Relaxed structures: F-43m GaN(110) on R-3m SrZrN2(10-14)

5 cells of GaN(110) on 3 of SrZrN2(10-14), with [1-11] along [3-2-1-1]; the film is strained by +5.0% and −4.7% in the plane and −0.8% along its normal. The learned potential PET-MAD placed the film on the substrate, for up to three pairs of terminations. DFT then relaxed up to 6 Å on each side of the interface, with the rest of the substrate held and the rest of the film rigid, and the same atoms of each slab alone.

The interface (60 Ga, 120 N, 30 Sr and 30 Zr atoms), relaxed in r2SCAN+rVV10:
240
Lattice="3.3697 7.0762 0 -6.7395 7.0762 0 0 0 56" pbc="T T F"
Sr -5.055 6.736 7.038
Sr -1.685 6.736 7.038
Sr 1.685 6.736 7.038
N -0.008 1.75 7.26
N -3.377 8.826 7.26
N -0.008 8.826 7.26
Zr -1.683 3.191 7.469
N -3.376 4.767 7.478
N -0.006 4.767 7.478
Zr -5.053 10.267 7.469
Zr -1.683 10.267 7.469
N -3.376 11.843 7.478
N -1.687 3.311 9.549
N -5.057 10.387 9.549
N -1.687 10.387 9.549
Sr 0.001 1.275 9.709
Zr -3.371 4.92 9.67
Zr -0.001 4.92 9.67
Sr -3.368 8.351 9.709
Sr 0.001 8.351 9.709
Zr -3.371 11.996 9.67
N -5.056 6.377 9.834
N -1.687 6.377 9.834
N 1.683 6.377 9.834
N -3.37 4.934 11.964
N 0 4.934 11.964
N -3.37 12.01 11.964
Sr -1.685 2.919 12.125
Zr -5.055 6.458 12.125
Zr -1.685 6.457 12.125
Zr 1.685 6.457 12.125
Sr -5.055 9.995 12.125
Sr -1.685 9.995 12.125
N 0 0.905 12.287
N -3.37 7.981 12.287
N 0 7.981 12.287
N -5.055 6.538 14.401
N -1.685 6.538 14.401
N 1.685 6.538 14.401
Zr 0 0.986 14.563
Sr -3.37 4.524 14.563
Sr 0 4.524 14.563
Zr -3.37 8.062 14.563
Zr 0 8.062 14.563
Sr -3.37 11.6 14.563
N -1.685 2.51 14.724
N -5.055 9.586 14.724
N -1.685 9.586 14.724
N 0 1.067 16.839
N -3.37 8.143 16.839
N 0 8.143 16.839
Zr -1.685 2.591 17
Sr -5.055 6.129 17
Sr -1.685 6.129 17
Sr 1.685 6.129 17
Zr -5.055 9.667 17
Zr -1.685 9.667 17
N -3.37 4.115 17.162
N 0 4.115 17.162
N -3.37 11.191 17.162
N -1.685 2.671 19.276
N -5.055 9.748 19.276
N -1.685 9.748 19.276
Sr 0 0.657 19.438
Zr -3.37 4.195 19.438
Zr 0 4.195 19.438
Sr -3.37 7.734 19.438
Sr 0 7.734 19.438
Zr -3.37 11.272 19.438
N -5.055 5.719 19.599
N -1.685 5.719 19.599
N 1.685 5.719 19.599
N -3.37 4.276 21.714
N 0 4.276 21.714
N -3.37 11.352 21.714
Sr -1.685 2.262 21.875
Zr -5.055 5.8 21.875
Zr -1.685 5.8 21.875
Zr 1.685 5.8 21.875
Sr -5.055 9.338 21.875
Sr -1.685 9.338 21.875
N 0 0.248 22.037
N -3.37 7.324 22.037
N 0 7.324 22.037
N -5.055 5.881 24.151
N -1.685 5.881 24.151
N 1.685 5.881 24.151
Zr 0 0.329 24.313
Sr -3.37 3.867 24.313
Sr 0 3.867 24.313
Zr -3.37 7.405 24.313
Zr 0 7.405 24.313
Sr -3.37 10.943 24.313
N -1.685 1.853 24.474
N -5.055 8.929 24.474
N -1.685 8.929 24.474
N 0.017 7.538 26.501
N 0.02 0.392 26.602
N -3.397 7.506 26.571
Zr -5.082 8.91 26.699
Zr -1.656 8.92 26.735
Zr -1.724 1.879 26.756
Sr -5.008 5.526 26.763
Sr 1.624 5.535 26.789
N -3.322 3.507 26.922
N -0.027 3.456 26.936
N -3.343 10.593 26.889
Sr -1.628 5.606 26.98
N -1.676 9.103 28.832
N -5.098 9.104 28.931
Zr -3.322 10.478 28.933
N -1.681 2.035 29.016
Zr 0.025 3.343 29.036
Zr -3.373 3.556 29.032
N 1.682 4.924 29.146
N -2.037 5.243 29.409
Sr -3.36 14.029 29.417
N -1.822 11.887 29.664
Sr -3.463 7.279 29.755
Sr -0.182 7.908 30.54
Ga 1.188 5.227 30.871
Ga -2.079 4.889 31.331
N -0.276 4.292 31.462
N 0.15 10.43 31.525
Ga -1.69 10.996 31.51
N -2.582 9.219 31.57
N -5.305 7.786 31.664
N 2.217 6.42 31.758
Ga -4.379 9.384 31.936
Ga -0.352 0.953 32.119
N -2.775 6.274 32.943
Ga -4.672 6.629 33.124
N -0.192 7.821 33.162
Ga -2.04 8.111 33.153
Ga 0.574 9.55 33.201
N -2.157 11.984 33.155
Ga 0.002 3.825 33.273
N -4.844 10.62 33.287
Ga -4.017 12.389 33.281
N -0.893 2.131 33.406
N -0.479 4.963 34.742
Ga -2.366 5.314 34.662
Ga 0.311 6.761 34.665
N -5.177 7.723 34.749
Ga -1.699 10.937 34.746
N -3.184 3.559 34.768
N 2.205 6.35 34.82
N -2.509 9.159 34.77
Ga -4.374 9.503 34.846
Ga -0.335 1.016 34.907
Ga -0.024 3.913 36.33
N -2.823 6.34 36.291
Ga -4.71 6.687 36.335
N -0.125 7.766 36.325
Ga -2.009 8.115 36.332
Ga 0.654 9.552 36.325
N -2.174 11.998 36.324
N -0.818 2.134 36.381
N -4.88 10.595 36.351
Ga -4.06 12.361 36.36
Ga -0.345 1.052 37.903
N -3.174 3.52 37.904
N -0.478 4.935 37.904
Ga -2.366 5.298 37.903
N 2.218 6.35 37.904
Ga 0.329 6.713 37.903
N -5.196 7.766 37.904
N -2.5 9.181 37.904
Ga -4.388 9.543 37.903
Ga -1.692 10.959 37.903
N -0.815 2.105 39.481
Ga -0.008 3.882 39.48
N -2.837 6.35 39.481
Ga -4.725 6.713 39.48
N -0.141 7.766 39.481
Ga -2.03 8.128 39.48
Ga 0.666 9.543 39.48
N -4.859 10.596 39.481
N -2.163 12.011 39.481
Ga -4.051 12.374 39.48
Ga -0.345 1.052 41.057
N -3.174 3.52 41.058
N -0.478 4.935 41.058
Ga -2.366 5.298 41.057
N 2.218 6.35 41.058
Ga 0.329 6.713 41.057
N -5.196 7.766 41.058
N -2.5 9.181 41.058
Ga -4.388 9.543 41.057
Ga -1.692 10.959 41.057
N -0.815 2.105 42.635
Ga -0.008 3.882 42.634
N -2.837 6.35 42.635
Ga -4.725 6.713 42.634
N -0.141 7.766 42.635
Ga -2.03 8.128 42.634
Ga 0.666 9.543 42.634
N -4.859 10.596 42.635
N -2.163 12.011 42.635
Ga -4.051 12.374 42.634
Ga -0.345 1.052 44.211
N -3.174 3.52 44.212
N -0.478 4.935 44.212
Ga -2.366 5.298 44.211
N 2.218 6.35 44.212
Ga 0.329 6.713 44.211
N -5.196 7.766 44.212
N -2.5 9.181 44.212
Ga -4.388 9.543 44.211
Ga -1.692 10.959 44.211
N -0.81 2.097 45.785
Ga -0.003 3.872 45.753
N -2.832 6.343 45.785
Ga -4.721 6.702 45.753
N -0.136 7.758 45.785
Ga -2.025 8.118 45.753
Ga 0.671 9.533 45.753
N -4.854 10.588 45.785
N -2.158 12.004 45.785
Ga -4.047 12.363 45.753
Ga -0.336 1.04 47.403
N -3.175 3.527 47.354
N -0.479 4.943 47.354
Ga -2.357 5.285 47.403
N 2.217 6.358 47.354
Ga 0.338 6.7 47.403
N -5.197 7.773 47.354
N -2.501 9.188 47.354
Ga -4.379 9.531 47.403
Ga -1.683 10.946 47.403
Ga 0.082 3.682 48.682
Ga -4.636 6.512 48.682
Ga -1.94 7.927 48.682
Ga 0.756 9.342 48.682
Ga -3.962 12.173 48.682
N -0.815 2.111 48.934
N -2.836 6.357 48.934
N -0.141 7.772 48.934
N -4.858 10.602 48.934
N -2.163 12.017 48.934

The strained slab of F-43m GaN(110) alone (60 Ga and 60 N atoms), relaxed in r2SCAN+rVV10:
120
Lattice="3.3697 7.0762 0 -6.7395 7.0762 0 0 0 30.72" pbc="T T F"
N -3.057 3.323 6.699
N -0.361 4.738 6.699
N 2.334 6.153 6.699
N -5.079 7.569 6.699
N -2.383 8.984 6.699
Ga -0.138 0.648 6.945
Ga -2.16 4.894 6.945
Ga 0.536 6.31 6.945
Ga -4.182 9.14 6.944
Ga -1.486 10.555 6.944
Ga 0.116 3.669 8.23
Ga -4.602 6.5 8.23
Ga -1.906 7.915 8.23
Ga 0.79 9.33 8.23
Ga -3.928 12.16 8.23
N -0.702 1.913 8.277
N -2.723 6.159 8.277
N -0.027 7.574 8.277
N -4.745 10.404 8.277
N -2.049 11.819 8.277
Ga -0.224 0.841 9.874
N -3.053 3.312 9.852
N -0.357 4.727 9.851
Ga -2.245 5.087 9.874
N 2.339 6.142 9.851
Ga 0.45 6.502 9.874
N -5.075 7.557 9.851
N -2.379 8.972 9.852
Ga -4.267 9.333 9.874
Ga -1.571 10.748 9.874
N -0.697 1.904 11.426
Ga 0.11 3.68 11.418
N -2.719 6.149 11.426
Ga -4.608 6.51 11.418
N -0.023 7.565 11.426
Ga -1.912 7.925 11.418
Ga 0.784 9.341 11.418
N -4.741 10.395 11.426
N -2.045 11.81 11.426
Ga -3.934 12.171 11.418
Ga -0.225 0.847 12.991
N -3.055 3.315 12.991
N -0.359 4.73 12.991
Ga -2.247 5.093 12.991
N 2.337 6.146 12.991
Ga 0.448 6.508 12.991
N -5.077 7.561 12.991
N -2.381 8.976 12.991
Ga -4.269 9.338 12.991
Ga -1.573 10.754 12.991
N -0.696 1.9 14.568
Ga 0.112 3.678 14.568
N -2.718 6.146 14.568
Ga -4.606 6.508 14.568
N -0.022 7.561 14.568
Ga -1.91 7.923 14.568
Ga 0.785 9.339 14.568
N -4.74 10.391 14.568
N -2.044 11.806 14.568
Ga -3.932 12.169 14.568
Ga -0.225 0.847 16.145
N -3.055 3.315 16.145
N -0.359 4.73 16.145
Ga -2.247 5.093 16.145
N 2.337 6.146 16.145
Ga 0.448 6.508 16.145
N -5.077 7.561 16.145
N -2.381 8.976 16.145
Ga -4.269 9.338 16.145
Ga -1.573 10.754 16.145
N -0.696 1.9 17.722
Ga 0.112 3.678 17.722
N -2.718 6.146 17.722
Ga -4.606 6.508 17.722
N -0.022 7.561 17.722
Ga -1.91 7.923 17.722
Ga 0.785 9.339 17.722
N -4.74 10.391 17.722
N -2.044 11.806 17.722
Ga -3.932 12.169 17.722
Ga -0.225 0.847 19.299
N -3.055 3.315 19.299
N -0.359 4.73 19.299
Ga -2.247 5.093 19.299
N 2.337 6.146 19.299
Ga 0.448 6.508 19.299
N -5.077 7.561 19.299
N -2.381 8.976 19.299
Ga -4.269 9.338 19.299
Ga -1.573 10.754 19.299
Ga 0.116 3.667 20.841
Ga -4.602 6.498 20.841
Ga -1.906 7.913 20.841
Ga 0.79 9.328 20.841
Ga -3.928 12.159 20.841
N -0.691 1.892 20.873
N -2.713 6.138 20.873
N -0.017 7.553 20.873
N -4.735 10.384 20.873
N -2.039 11.799 20.873
N -3.056 3.323 22.441
N -0.36 4.738 22.441
N 2.336 6.153 22.441
N -5.078 7.568 22.441
N -2.382 8.983 22.441
Ga -0.216 0.835 22.49
Ga -2.238 5.08 22.49
Ga 0.458 6.496 22.49
Ga -4.26 9.326 22.49
Ga -1.564 10.741 22.49
Ga 0.201 3.477 23.769
Ga -4.516 6.307 23.769
Ga -1.821 7.723 23.769
Ga 0.875 9.138 23.769
Ga -3.842 11.968 23.769
N -0.695 1.906 24.021
N -2.717 6.152 24.021
N -0.021 7.567 24.021
N -4.739 10.397 24.021
N -2.043 11.813 24.021
